Relaxed structures from a DFT study of Al in place of Hf paired with a vacancy of O at the 180° domain wall on (100) in polar orthorhombic (Pca21) Hf0.5Zr0.5O2

They can include metastable forms and reference structures, such as a clean host or a free molecule. Learned potentials proposed many of the starting structures, and made any amorphous part.

The defect with the wall at one place (AlHf31O127Zr32, charge +1), relaxed in r2SCAN+rVV10:
191
Lattice="5.0629 5.039 0 -5.0629 5.039 0 -0.0854 -0.0874 41.9046" pbc="T T T"
Hf -4.957 4.944 0.153
Hf 0.107 4.94 0.155
O -2.839 5.792 0.558
O 2.23 5.789 0.559
O -1.231 3.441 1.227
O -1.231 8.479 1.223
O 1.284 3.6 1.339
O 1.284 8.638 1.337
O -0.481 0.814 1.894
O -0.483 5.855 1.89
Zr -2.427 4.915 2.438
Zr 2.638 4.916 2.439
Hf 0.063 2.577 2.772
Hf 0.063 7.617 2.771
O -3.112 6.663 3.207
O 1.951 6.663 3.206
O -1.178 3.954 3.834
O 3.885 3.953 3.834
O -3.731 3.939 3.977
O 1.332 3.938 3.978
O -0.607 1.574 4.494
O -0.606 6.613 4.493
Zr -2.463 2.57 5.056
Zr -2.463 7.608 5.056
Hf 0.067 4.91 5.395
Hf 0.067 9.948 5.395
O -3.157 5.886 5.867
O 1.906 5.887 5.867
O -1.196 3.541 6.446
O -1.195 8.58 6.446
O 1.32 3.545 6.615
O 1.32 8.584 6.615
O -0.623 0.875 7.127
O -0.624 5.914 7.126
Zr -2.474 4.919 7.684
Zr 2.589 4.919 7.684
Hf 0.053 2.575 8.021
Hf 0.053 7.614 8.021
O -3.173 6.638 8.507
O 1.89 6.638 8.507
O -1.208 3.941 9.074
O 3.855 3.941 9.074
O -3.756 3.945 9.245
O 1.307 3.945 9.245
O -0.634 1.573 9.765
O -0.634 6.612 9.765
Zr -2.488 2.568 10.311
Zr 2.574 2.568 10.311
Hf 0.044 4.91 10.649
Hf 0.044 9.949 10.649
O -3.178 5.883 11.139
O 1.885 5.883 11.139
O -1.22 3.547 11.707
O -1.22 8.586 11.707
O 1.294 3.537 11.866
O 1.294 8.576 11.866
O -0.63 0.865 12.418
O -0.63 5.904 12.418
Zr -2.499 4.917 12.936
Zr 2.564 4.917 12.936
Hf 0.036 2.581 13.275
Hf 0.036 7.62 13.275
O -3.158 6.668 13.75
O 1.905 6.668 13.75
O -1.242 3.924 14.346
O 3.821 3.924 14.346
O -3.79 3.974 14.464
O 1.273 3.974 14.464
O -0.549 1.622 15.103
O -0.549 6.661 15.103
Zr -2.523 2.563 15.552
Zr 2.54 2.563 15.552
Hf 0.05 4.894 15.883
Hf 0.049 9.932 15.883
O -2.905 5.748 16.274
O 2.159 5.748 16.274
O 1.174 3.339 17.038
O -1.344 3.668 17.03
O 1.173 8.378 17.037
O -1.344 8.706 17.029
O 0.152 0.737 17.759
O 0.153 5.775 17.76
Zr -2.744 4.911 18.169
Zr 2.319 4.911 18.17
Hf -0.185 2.576 18.496
Hf -0.185 7.615 18.497
O -2.154 6.706 18.924
O 2.908 6.707 18.921
O -3.982 3.987 19.598
O 1.082 3.988 19.601
O -1.437 3.939 19.729
O 3.626 3.94 19.725
O 0.449 1.625 20.279
O 0.449 6.661 20.281
Zr 2.333 2.588 20.777
Zr 2.333 7.625 20.775
Hf -0.186 4.921 21.116
Hf 4.876 4.926 21.113
O -2.04 5.898 21.616
O 3.02 5.895 21.61
O 1.07 3.558 22.206
O 1.071 8.6 22.193
O -1.447 3.562 22.373
O -1.448 8.595 22.363
O 0.492 0.888 22.887
O 0.495 5.923 22.887
Zr -2.72 4.935 23.402
Zr 2.344 4.94 23.402
Hf -0.179 7.629 23.728
Hf -0.183 2.596 23.754
O -2.004 6.636 24.286
O 3.043 6.652 24.274
O -3.984 3.94 24.8
O 1.076 3.965 24.835
O -1.443 3.964 25.031
O 3.618 3.961 24.984
O 0.534 1.58 25.499
O 0.496 6.637 25.521
Zr 2.356 2.586 26.02
Zr 2.339 7.621 26.054
Hf 4.904 4.903 26.34
Hf -0.18 4.951 26.399
O 3.102 5.909 26.915
O -2.019 5.914 26.973
O 1.077 3.582 27.445
O 1.098 8.653 27.425
O -1.384 8.535 27.624
O -1.451 3.588 27.655
O 0.531 0.915 28.084
O 0.575 6.032 28.156
Zr 2.358 4.925 28.624
Zr -2.76 4.99 28.676
Al -0.224 7.568 28.697
Hf -0.241 2.564 28.947
O -1.607 6.598 29.582
O 3.09 6.608 29.567
O 0.93 3.938 30.06
O 0.805 8.358 30.055
O 3.449 4.072 30.225
O -1.617 3.938 30.256
O 0.819 1.318 30.532
Zr 2.436 2.545 31.19
Zr 2.355 7.572 31.33
Hf -0.165 9.877 31.497
Hf -0.266 4.768 31.627
O 3.215 5.929 32.103
O -1.906 5.924 32.156
O 1.096 3.539 32.639
O 1.138 8.67 32.623
O -1.403 3.541 32.806
O -1.391 8.566 32.768
O 0.711 6.129 32.867
O 0.56 0.895 33.268
Zr 2.432 4.91 33.827
Zr -2.713 4.974 33.9
Hf -0.12 2.542 34.219
Hf -0.114 7.626 34.171
O -1.91 6.645 34.691
O 3.101 6.629 34.675
O -3.949 3.925 35.244
O 1.13 3.956 35.209
O -1.395 3.938 35.406
O 3.691 3.959 35.368
O 0.585 6.547 35.803
O 0.599 1.551 35.908
Zr -2.657 2.566 36.482
Zr 2.423 2.589 36.487
Hf -0.129 4.906 36.818
Hf -0.123 9.951 36.835
O -1.962 5.895 37.293
O 3.102 5.882 37.29
O 1.132 3.55 37.853
O 1.129 8.579 37.854
O -1.389 3.532 37.999
O -1.386 8.573 37.993
O 0.523 5.908 38.546
O 0.516 0.851 38.579
Zr -2.634 4.911 39.109
Zr 2.425 4.913 39.109
Hf -0.162 2.578 39.444
Hf -0.158 7.617 39.447
O -2.111 6.714 39.883
O 2.947 6.715 39.88
O -3.856 3.86 40.499
O 1.205 3.86 40.495
O -1.31 4.074 40.601
O 3.752 4.073 40.598
O 0.172 1.664 41.236
O 0.186 6.694 41.227
Zr -2.648 2.526 41.731
Zr 2.411 2.528 41.731

The defect with the wall at one place (AlHf31O127Zr32, charge +1), relaxed in r2SCAN+rVV10:
191
Lattice="5.0629 5.039 0 -5.0629 5.039 0 -0.0854 -0.0874 41.9046" pbc="T T T"
Hf -4.939 4.942 0.169
Hf 0.124 4.942 0.17
O -2.806 5.795 0.608
O 2.258 5.795 0.608
O -1.211 3.437 1.274
O -1.211 8.476 1.272
O 1.306 3.603 1.386
O 1.306 8.641 1.385
O -0.451 0.809 1.945
O -0.451 5.848 1.946
Zr -2.396 4.915 2.452
Zr 2.668 4.916 2.452
Hf 0.091 2.579 2.787
Hf 0.092 7.617 2.787
O -3.081 6.662 3.262
O 1.982 6.661 3.264
O -1.145 3.951 3.88
O 3.918 3.951 3.876
O -3.697 3.943 4.026
O 1.366 3.942 4.029
O -0.573 1.578 4.546
O -0.572 6.615 4.548
Zr -2.426 2.57 5.07
Zr -2.426 7.607 5.068
Hf 0.103 4.907 5.413
Hf 0.103 9.951 5.41
O -3.123 5.893 5.926
O 1.937 5.896 5.932
O -1.154 3.546 6.495
O -1.155 8.588 6.482
O 1.363 3.548 6.673
O 1.364 8.581 6.663
O -0.586 0.881 7.178
O -0.589 5.915 7.179
Zr -2.431 4.928 7.701
Zr 2.634 4.923 7.7
Hf 0.094 7.615 8.025
Hf 0.098 2.582 8.051
O -3.134 6.636 8.578
O 1.913 6.62 8.591
O 3.9 3.926 9.095
O -1.16 3.951 9.129
O -3.702 3.948 9.284
O 1.358 3.952 9.331
O -0.623 1.565 9.794
O -0.585 6.622 9.817
Zr -2.442 2.575 10.319
Zr -2.425 7.609 10.353
Hf 0.074 9.93 10.637
Hf 0.095 4.94 10.697
O -3.191 5.899 11.216
O 1.932 5.905 11.274
O -1.162 3.573 11.742
O -1.184 8.643 11.722
O 1.298 8.525 11.924
O 1.365 3.578 11.955
O -0.617 0.906 12.38
O -0.663 6.022 12.452
Zr -2.443 4.915 12.922
Zr 2.675 4.981 12.975
Al 0.137 7.558 12.995
Hf 0.157 2.553 13.245
O -3.176 6.598 13.868
O 1.517 6.588 13.884
O -1.014 3.929 14.357
O -0.89 8.35 14.352
O -3.532 4.064 14.526
O 1.533 3.93 14.557
O -0.91 1.307 14.826
Zr -2.521 2.538 15.489
Zr -2.439 7.564 15.631
Hf 0.08 9.871 15.794
Hf 0.182 4.763 15.923
O -3.307 5.926 16.404
O 1.817 5.921 16.457
O -1.181 3.535 16.934
O -1.224 8.666 16.92
O 1.319 3.539 17.109
O 1.307 8.563 17.071
O -0.804 6.126 17.156
O -0.652 0.893 17.56
Zr -2.517 4.907 18.126
Zr 2.628 4.973 18.2
Hf 0.031 2.536 18.514
Hf 0.024 7.62 18.466
O -3.196 6.62 18.976
O 1.814 6.636 18.992
O 3.862 3.919 19.54
O -1.216 3.95 19.504
O -3.777 3.949 19.674
O 1.308 3.926 19.715
O -0.685 6.535 20.087
O -0.701 1.54 20.191
Zr -2.513 2.584 20.789
Zr 2.569 2.558 20.785
Hf 0.042 4.904 21.112
Hf 0.035 9.949 21.129
O -3.205 5.888 21.592
O 1.858 5.902 21.595
O -1.216 3.543 22.145
O -1.214 8.574 22.146
O 1.298 3.546 22.329
O 1.295 8.586 22.322
O -0.65 0.879 22.839
O -0.659 5.936 22.806
Zr -2.493 4.92 23.415
Zr 2.566 4.918 23.415
Hf 0.044 2.572 23.75
Hf 0.041 7.61 23.753
O -3.179 6.643 24.216
O 1.88 6.641 24.217
O -1.214 3.945 24.778
O 3.847 3.943 24.782
O -3.764 3.947 24.945
O 1.298 3.946 24.949
O -0.624 1.582 25.491
O -0.627 6.615 25.483
Zr -2.488 2.577 26.042
Zr 2.574 2.577 26.043
Hf -5.01 4.915 26.378
Hf 0.053 4.914 26.38
O -3.14 5.861 26.825
O 1.923 5.862 26.826
O -1.221 3.567 27.42
O -1.221 8.605 27.42
O 1.293 3.523 27.548
O 1.293 8.561 27.546
O -0.523 0.834 28.179
O -0.524 5.875 28.177
Zr -2.497 4.929 28.659
Zr 2.567 4.929 28.66
Hf 0.082 2.597 28.988
Hf 0.083 7.637 28.988
O -2.875 6.785 29.35
O 2.188 6.785 29.35
O -1.31 3.825 30.104
O 3.753 3.824 30.104
O -3.857 4.151 30.12
O 1.206 4.151 30.12
O 0.185 1.715 30.839
O 0.185 6.754 30.839
Zr -2.7 2.579 31.275
Zr 2.362 2.579 31.275
Hf -0.146 4.915 31.602
Hf 4.917 4.915 31.602
O -2.116 5.819 31.993
O 2.947 5.819 31.992
O 1.125 3.502 32.684
O 1.125 8.541 32.684
O -1.393 3.551 32.799
O -1.393 8.59 32.799
O 0.489 0.829 33.359
O 0.489 5.868 33.359
Zr -2.681 4.903 33.881
Zr 2.382 4.903 33.882
Hf -0.142 2.568 34.219
Hf -0.142 7.607 34.219
O -2.004 6.644 34.676
O 3.059 6.644 34.676
O -3.941 3.938 35.286
O 1.122 3.938 35.286
O -1.394 3.938 35.432
O 3.669 3.938 35.432
O 0.53 1.575 35.973
O 0.531 6.614 35.973
Zr -2.667 2.563 36.503
Zr 2.396 2.563 36.503
Hf -0.128 4.9 36.846
Hf -0.128 9.939 36.846
O -1.983 5.87 37.326
O 3.08 5.869 37.326
O 1.136 3.541 37.912
O 1.136 8.58 37.912
O -1.386 3.519 38.041
O -1.386 8.558 38.041
O 0.51 0.838 38.63
O 0.51 5.877 38.63
Zr -2.632 4.905 39.123
Zr 2.431 4.905 39.123
Hf -0.147 2.573 39.463
Hf -0.147 7.612 39.463
O -2.103 6.707 39.927
O 2.959 6.707 39.926
O -3.845 3.859 40.548
O 1.218 3.859 40.549
O -1.302 4.066 40.648
O 3.761 4.066 40.648
O 0.195 1.663 41.284
O 0.196 6.702 41.284
Zr -2.629 2.531 41.744
Zr 2.434 2.531 41.744

The defect with the wall at one place (AlHf31O127Zr32, charge +1), relaxed in r2SCAN+rVV10:
191
Lattice="5.0629 5.039 0 -5.0629 5.039 0 -0.0854 -0.0874 41.9046" pbc="T T T"
Hf -4.963 4.946 0.16
Hf 0.1 4.946 0.16
O -2.84 5.795 0.575
O 2.223 5.794 0.575
O -1.238 3.442 1.242
O -1.238 8.481 1.242
O 1.277 3.603 1.354
O 1.277 8.642 1.354
O -0.487 0.815 1.911
O -0.487 5.854 1.911
Zr -2.431 4.918 2.443
Zr 2.632 4.918 2.443
Hf 0.057 2.581 2.777
Hf 0.057 7.62 2.777
O -3.118 6.665 3.225
O 1.945 6.665 3.225
O -1.184 3.955 3.85
O 3.878 3.955 3.85
O -3.737 3.942 3.994
O 1.326 3.942 3.994
O -0.612 1.578 4.513
O -0.612 6.617 4.513
Zr -2.469 2.571 5.06
Zr -2.469 7.61 5.06
Hf 0.061 4.911 5.401
Hf 0.061 9.95 5.401
O -3.164 5.889 5.886
O 1.899 5.889 5.886
O -1.202 3.545 6.461
O -1.202 8.584 6.461
O 1.314 3.546 6.631
O 1.314 8.585 6.631
O -0.629 0.876 7.146
O -0.629 5.915 7.146
Zr -2.48 4.922 7.689
Zr 2.583 4.923 7.689
Hf 0.046 2.579 8.027
Hf 0.046 7.618 8.026
O -3.18 6.64 8.526
O 1.883 6.64 8.526
O -1.215 3.943 9.09
O 3.848 3.943 9.09
O -3.763 3.949 9.26
O 1.3 3.949 9.261
O -0.64 1.577 9.784
O -0.64 6.616 9.785
Zr -2.495 2.57 10.315
Zr 2.567 2.569 10.315
Hf 0.036 4.912 10.655
Hf 0.036 9.95 10.654
O -3.186 5.886 11.158
O 1.878 5.886 11.158
O -1.228 3.551 11.724
O -1.228 8.59 11.724
O 1.288 3.538 11.882
O 1.286 8.576 11.881
O -0.637 0.866 12.437
O -0.636 5.905 12.437
Zr -2.507 4.92 12.94
Zr 2.556 4.92 12.94
Hf 0.028 2.584 13.28
Hf 0.027 7.624 13.281
O -3.165 6.671 13.769
O 1.896 6.671 13.769
O -1.249 3.927 14.365
O 3.813 3.925 14.364
O -3.798 3.981 14.477
O 1.265 3.977 14.481
O -0.555 1.628 15.118
O -0.558 6.662 15.124
Zr -2.529 2.566 15.553
Zr 2.53 2.565 15.559
Hf 0.043 4.893 15.89
Hf 0.035 9.935 15.89
O 2.16 5.749 16.289
O -2.915 5.754 16.299
O 1.167 8.38 17.043
O -1.352 8.699 17.045
O 1.166 3.339 17.063
O -1.352 3.671 17.053
O 0.128 0.74 17.774
O 0.156 5.772 17.777
Zr -2.749 4.903 18.174
Zr 2.311 4.918 18.176
Hf -0.196 2.58 18.517
Hf -0.186 7.612 18.491
O -2.146 6.688 18.96
O 2.892 6.713 18.952
O -3.984 3.972 19.592
O 1.077 3.999 19.631
O 3.617 3.94 19.724
O -1.443 3.946 19.774
O 0.469 1.616 20.282
O 0.425 6.674 20.306
Zr 2.335 2.59 20.77
Zr 2.315 7.626 20.808
Hf 4.886 4.899 21.093
Hf -0.191 4.945 21.154
O 3.059 5.892 21.634
O -2.059 5.9 21.697
O 1.064 3.569 22.213
O 1.079 8.64 22.195
O -1.464 3.588 22.402
O -1.4 8.537 22.368
O 0.499 0.901 22.843
O 0.551 6.019 22.913
Zr 2.344 4.922 23.374
Zr -2.775 4.993 23.423
Al -0.229 7.572 23.437
Hf -0.251 2.566 23.699
O -1.635 6.606 24.313
O 3.071 6.611 24.307
O 0.923 3.941 24.815
O 0.79 8.351 24.813
O -1.624 3.939 25.004
O 3.44 4.075 24.973
O 0.807 1.323 25.283
Zr 2.428 2.547 25.936
Zr 2.346 7.572 26.078
Hf -0.172 9.876 26.246
Hf -0.272 4.766 26.379
O -1.91 5.927 26.9
O 3.21 5.931 26.851
O 1.09 3.537 27.389
O 1.133 8.67 27.373
O -1.398 8.569 27.521
O -1.411 3.544 27.561
O 0.709 6.129 27.612
O 0.558 0.896 28.012
Zr 2.426 4.912 28.577
Zr -2.721 4.978 28.651
Hf -0.115 7.626 28.918
Hf -0.122 2.541 28.966
O -1.904 6.64 29.441
O 3.106 6.623 29.427
O -3.951 3.924 29.992
O 1.127 3.954 29.956
O 3.687 3.952 30.126
O -1.398 3.93 30.166
O 0.596 6.54 30.538
O 0.613 1.543 30.642
Zr -2.659 2.561 31.236
Zr 2.424 2.587 31.241
Hf -0.131 4.907 31.563
Hf 4.939 4.914 31.58
O -1.945 5.906 32.047
O 3.119 5.892 32.044
O 1.127 3.546 32.596
O 1.125 8.576 32.597
O -1.387 3.55 32.783
O -1.384 8.59 32.775
O 0.566 0.883 33.285
O 0.576 5.94 33.252
Zr -2.655 4.92 33.867
Zr 2.404 4.922 33.867
Hf -0.131 2.573 34.201
Hf -0.128 7.611 34.204
O -1.96 6.637 34.673
O 3.099 6.639 34.672
O -3.935 3.943 35.233
O 1.126 3.945 35.229
O -1.387 3.945 35.407
O 3.676 3.946 35.403
O 0.552 1.573 35.928
O 0.555 6.605 35.919
Zr -2.662 2.575 36.494
Zr 2.4 2.575 36.493
Hf -0.132 4.915 36.834
Hf 4.931 4.916 36.833
O -1.978 5.884 37.301
O 3.084 5.883 37.301
O 1.127 3.553 37.871
O 1.127 8.591 37.87
O -1.394 3.533 38.014
O -1.394 8.572 38.012
O 0.504 0.853 38.594
O 0.505 5.893 38.592
Zr -2.643 4.912 39.116
Zr 2.42 4.912 39.115
Hf -0.165 2.58 39.452
Hf -0.166 7.62 39.452
O -2.122 6.717 39.896
O 2.941 6.717 39.896
O -3.864 3.862 40.515
O 1.199 3.862 40.514
O -1.319 4.074 40.618
O 3.744 4.074 40.617
O 0.17 1.666 41.253
O 0.17 6.704 41.252
Zr -2.655 2.531 41.736
Zr 2.408 2.531 41.736

The defect with the wall at one place (AlHf31O127Zr32, charge +1), relaxed in r2SCAN+rVV10:
191
Lattice="5.0629 5.039 0 -5.0629 5.039 0 -0.0854 -0.0874 41.9046" pbc="T T T"
Hf -4.96 4.946 0.16
Hf 0.103 4.946 0.16
O -2.836 5.795 0.575
O 2.227 5.795 0.575
O -1.234 3.444 1.243
O -1.234 8.483 1.243
O 1.282 3.604 1.355
O 1.282 8.643 1.355
O -0.482 0.817 1.912
O -0.482 5.856 1.912
Zr -2.427 4.92 2.443
Zr 2.636 4.92 2.443
Hf 0.061 2.582 2.777
Hf 0.061 7.621 2.777
O -3.113 6.667 3.226
O 1.95 6.667 3.226
O -1.179 3.957 3.85
O 3.883 3.957 3.85
O -3.732 3.944 3.994
O 1.331 3.944 3.994
O -0.608 1.58 4.512
O -0.608 6.619 4.512
Zr -2.464 2.574 5.06
Zr -2.464 7.613 5.06
Hf 0.066 4.914 5.4
Hf 0.066 9.953 5.4
O -3.159 5.893 5.886
O 1.904 5.893 5.886
O -1.196 3.548 6.461
O -1.196 8.587 6.461
O 1.32 3.55 6.633
O 1.32 8.589 6.632
O -0.626 0.88 7.144
O -0.626 5.92 7.144
Zr -2.474 4.927 7.689
Zr 2.589 4.927 7.689
Hf 0.051 2.582 8.025
Hf 0.051 7.621 8.025
O -3.177 6.642 8.528
O 1.886 6.642 8.528
O -1.208 3.947 9.089
O 3.854 3.947 9.088
O -3.756 3.951 9.265
O 1.307 3.951 9.265
O -0.64 1.579 9.778
O -0.641 6.617 9.778
Zr -2.488 2.573 10.316
Zr 2.575 2.573 10.316
Hf 0.04 4.918 10.654
Hf 0.04 9.956 10.653
O -3.19 5.898 11.164
O 1.874 5.897 11.163
O -1.221 3.557 11.722
O -1.221 8.596 11.721
O 1.295 3.548 11.895
O 1.294 8.586 11.893
O -0.648 0.882 12.418
O -0.648 5.922 12.418
Zr -2.502 4.93 12.942
Zr 2.562 4.93 12.943
Hf 0.03 2.586 13.282
Hf 0.029 7.627 13.282
O -3.192 6.651 13.795
O 1.869 6.652 13.793
O -1.234 3.947 14.357
O 3.829 3.947 14.356
O -3.783 3.966 14.512
O 1.283 3.96 14.516
O -0.643 1.596 15.071
O -0.644 6.632 15.072
Zr -2.514 2.58 15.565
Zr 2.551 2.58 15.57
Hf 0.023 4.912 15.907
Hf 0.021 9.957 15.91
O -3.174 5.87 16.409
O 1.893 5.868 16.4
O -1.256 3.572 17.002
O -1.256 8.62 16.993
O 1.26 3.521 17.122
O 1.258 8.556 17.103
O -0.551 5.864 17.747
O -0.568 0.849 17.761
Zr -2.528 4.927 18.179
Zr 2.519 4.949 18.188
Hf 0.034 2.615 18.532
Hf 0.021 7.642 18.505
O -2.871 6.785 18.934
O 2.123 6.791 18.942
O -1.358 3.839 19.708
O 3.702 3.85 19.662
O -3.898 4.156 19.662
O 1.162 4.171 19.705
O 0.182 1.727 20.405
O 0.086 6.776 20.405
Zr 2.318 2.602 20.794
Zr 2.285 7.641 20.823
Hf 4.876 4.909 21.102
Hf -0.199 4.947 21.169
O 2.941 5.84 21.569
O -2.179 5.848 21.655
O 1.066 8.591 22.226
O 1.064 3.525 22.25
O -1.467 3.597 22.394
O -1.407 8.552 22.365
O 0.432 0.844 22.887
O 0.508 5.983 22.928
Zr 2.33 4.912 23.377
Zr -2.802 4.98 23.429
Al -0.235 7.571 23.42
Hf -0.259 2.564 23.701
O -1.683 6.616 24.277
O 3.04 6.616 24.284
O 0.919 3.94 24.827
O 0.774 8.337 24.822
O -1.625 3.933 25.002
O 3.434 4.075 24.976
O 0.783 1.334 25.298
Zr 2.421 2.544 25.932
Zr 2.34 7.566 26.072
Hf -0.179 9.869 26.25
Hf -0.273 4.753 26.388
O 3.199 5.925 26.846
O -1.913 5.921 26.889
O 1.089 3.526 27.398
O 1.131 8.661 27.374
O -1.401 8.565 27.523
O -1.415 3.535 27.563
O 0.7 6.116 27.624
O 0.55 0.884 28.019
Zr 2.423 4.906 28.58
Zr -2.724 4.971 28.649
Hf -0.118 7.621 28.92
Hf -0.124 2.535 28.97
O -1.91 6.635 29.438
O 3.103 6.617 29.429
O -3.952 3.92 29.993
O 1.125 3.951 29.96
O 3.686 3.946 30.129
O -1.4 3.925 30.167
O 0.591 6.538 30.543
O 0.61 1.54 30.646
Zr -2.661 2.557 31.238
Zr 2.422 2.582 31.243
Hf -0.132 4.903 31.565
Hf -0.126 9.948 31.582
O -1.947 5.902 32.047
O 3.117 5.888 32.046
O 1.127 3.542 32.598
O 1.124 8.573 32.599
O -1.389 3.546 32.784
O -1.385 8.586 32.777
O 0.565 0.879 33.288
O 0.574 5.936 33.255
Zr -2.656 4.917 33.868
Zr 2.404 4.919 33.868
Hf -0.131 2.57 34.203
Hf -0.128 7.608 34.205
O -1.96 6.635 34.674
O 3.098 6.637 34.673
O -3.935 3.94 35.235
O 1.126 3.943 35.231
O -1.387 3.943 35.408
O 3.676 3.943 35.405
O 0.552 1.571 35.929
O 0.555 6.604 35.921
Zr -2.661 2.573 36.495
Zr 2.401 2.573 36.494
Hf -0.131 4.913 36.835
Hf 4.932 4.914 36.834
O -1.978 5.882 37.303
O 3.085 5.881 37.302
O 1.129 3.551 37.872
O 1.128 8.589 37.872
O -1.393 3.531 38.015
O -1.393 8.57 38.013
O 0.505 0.851 38.596
O 0.506 5.892 38.594
Zr -2.642 4.912 39.117
Zr 2.422 4.912 39.116
Hf -0.163 2.579 39.453
Hf -0.163 7.619 39.452
O -2.12 6.716 39.896
O 2.943 6.716 39.896
O -3.861 3.862 40.516
O 1.202 3.862 40.516
O -1.317 4.074 40.618
O 3.746 4.074 40.618
O 0.172 1.666 41.254
O 0.172 6.704 41.253
Zr -2.651 2.532 41.736
Zr 2.412 2.532 41.736

The defect with the wall at one place (AlHf31O127Zr32, charge +1), relaxed in r2SCAN+rVV10:
191
Lattice="5.0629 5.039 0 -5.0629 5.039 0 -0.0854 -0.0874 41.9046" pbc="T T T"
Hf 0.096 4.942 0.162
Hf 0.095 9.981 0.162
O -2.843 5.792 0.576
O 2.22 5.792 0.576
O -1.244 3.442 1.245
O -1.244 8.481 1.245
O 1.273 3.602 1.357
O 1.273 8.64 1.357
O -0.491 0.815 1.913
O -0.491 5.854 1.913
Zr -2.438 4.92 2.445
Zr 2.625 4.92 2.445
Hf 0.049 2.582 2.779
Hf 0.049 7.621 2.779
O -3.125 6.668 3.227
O 1.937 6.668 3.227
O -1.193 3.959 3.852
O 3.87 3.958 3.852
O -3.746 3.946 3.997
O 1.317 3.946 3.997
O -0.624 1.583 4.513
O -0.624 6.622 4.513
Zr -2.479 2.578 5.062
Zr 2.584 2.578 5.062
Hf 0.049 4.917 5.402
Hf 0.049 9.956 5.402
O -3.179 5.899 5.888
O 1.884 5.899 5.888
O -1.216 3.555 6.463
O -1.216 8.594 6.463
O 1.301 3.557 6.636
O 1.301 8.596 6.635
O -0.646 0.888 7.144
O -0.646 5.927 7.144
Zr -2.496 4.936 7.691
Zr 2.567 4.936 7.691
Hf 0.028 2.59 8.027
Hf 0.028 7.629 8.027
O -3.202 6.65 8.531
O 1.861 6.65 8.531
O -1.233 3.957 9.09
O 3.83 3.957 9.09
O -3.781 3.961 9.268
O 1.282 3.961 9.269
O -0.669 1.59 9.778
O -0.669 6.629 9.778
Zr -2.515 2.586 10.319
Zr 2.548 2.586 10.319
Hf 0.011 4.93 10.655
Hf 0.011 9.969 10.655
O -3.223 5.914 11.167
O 1.841 5.914 11.167
O -1.252 3.572 11.723
O -1.253 8.612 11.723
O 1.264 3.565 11.901
O 1.264 8.603 11.899
O -0.684 0.901 12.415
O -0.684 5.94 12.414
Zr -2.536 4.949 12.945
Zr 2.528 4.949 12.946
Hf -0.006 2.603 13.284
Hf -0.008 7.643 13.284
O -3.235 6.666 13.8
O 1.825 6.664 13.801
O -1.27 3.966 14.358
O 3.792 3.966 14.357
O -3.82 3.984 14.522
O 1.246 3.979 14.528
O -0.697 1.607 15.058
O -0.697 6.644 15.057
Zr -2.552 2.602 15.568
Zr 2.513 2.6 15.572
Hf -0.025 4.936 15.913
Hf -0.028 9.978 15.914
O -3.249 5.915 16.429
O 1.818 5.918 16.431
O -1.292 3.586 17.002
O -1.291 8.63 16.995
O 1.232 3.559 17.14
O 1.231 8.589 17.121
O -0.678 0.89 17.728
O -0.668 5.916 17.712
Zr -2.586 4.943 18.182
Zr 2.467 4.96 18.193
Hf -0.01 2.622 18.546
Hf -0.023 7.654 18.524
O -3.105 6.747 19.016
O 1.925 6.746 19.051
O 3.679 3.905 19.622
O -1.383 3.914 19.663
O -3.918 4.109 19.706
O 1.141 4.128 19.759
O -0.293 1.73 20.384
O -0.428 6.74 20.353
Zr -2.598 2.598 20.829
Zr 2.456 2.584 20.801
Hf 4.861 4.883 21.114
Hf -0.21 4.928 21.183
O 2.82 5.75 21.591
O -2.345 5.795 21.716
O 1.135 8.489 22.227
O 1.127 3.402 22.276
O -1.401 3.612 22.402
O -1.343 8.538 22.375
O 0.331 0.768 22.898
O 0.482 5.923 22.9
Zr 2.331 4.863 23.386
Al -0.183 7.532 23.413
Zr -2.866 4.955 23.48
Hf -0.246 2.535 23.705
O -1.637 6.588 24.294
O 3.026 6.592 24.288
O 0.927 3.896 24.839
O 0.793 8.326 24.819
O -1.613 3.896 25.012
O 3.447 4.052 24.99
O 0.868 1.245 25.248
Zr 2.456 2.51 25.928
Zr 2.357 7.532 26.082
Hf -0.157 9.838 26.251
Hf -0.259 4.725 26.39
O -1.882 5.899 26.907
O 3.242 5.909 26.853
O 1.106 3.499 27.397
O 1.147 8.638 27.377
O -1.381 8.54 27.525
O -1.4 3.512 27.571
O 0.735 6.096 27.611
O 0.58 0.87 28.005
Zr 2.441 4.88 28.578
Zr -2.706 4.95 28.652
Hf -0.099 7.594 28.92
Hf -0.106 2.51 28.969
O -1.888 6.61 29.446
O 3.122 6.59 29.432
O -3.938 3.896 29.992
O 1.141 3.928 29.959
O 3.702 3.922 30.129
O -1.385 3.9 30.172
O 0.61 6.513 30.541
O 0.629 1.513 30.642
Zr -2.647 2.536 31.238
Zr 2.436 2.562 31.244
Hf -0.12 4.882 31.566
Hf -0.113 9.927 31.582
O 3.131 5.869 32.048
O -1.933 5.883 32.051
O 1.138 3.522 32.598
O 1.135 8.554 32.599
O -1.378 3.528 32.786
O -1.375 8.567 32.779
O 0.574 0.862 33.288
O 0.585 5.919 33.255
Zr -2.646 4.9 33.869
Zr 2.413 4.903 33.869
Hf -0.124 2.552 34.204
Hf -0.12 7.59 34.206
O -1.953 6.619 34.676
O 3.105 6.621 34.676
O -3.929 3.926 35.235
O 1.131 3.928 35.231
O -1.381 3.927 35.41
O 3.682 3.928 35.406
O 0.557 1.556 35.931
O 0.56 6.589 35.923
Zr -2.658 2.562 36.496
Zr 2.404 2.562 36.495
Hf -0.129 4.901 36.836
Hf -0.129 9.941 36.835
O -1.976 5.871 37.304
O 3.087 5.87 37.304
O 1.13 3.541 37.873
O 1.129 8.579 37.873
O -1.393 3.522 38.016
O -1.393 8.56 38.015
O 0.504 0.842 38.598
O 0.504 5.883 38.596
Zr -2.643 4.904 39.118
Zr 2.42 4.904 39.117
Hf -0.166 2.57 39.454
Hf -0.166 7.61 39.454
O -2.124 6.71 39.898
O 2.939 6.709 39.898
O -3.866 3.857 40.517
O 1.197 3.857 40.517
O -1.321 4.067 40.62
O 3.742 4.067 40.619
O 0.166 1.661 41.257
O 0.166 6.7 41.256
Zr -2.658 2.528 41.738
Zr 2.405 2.528 41.738
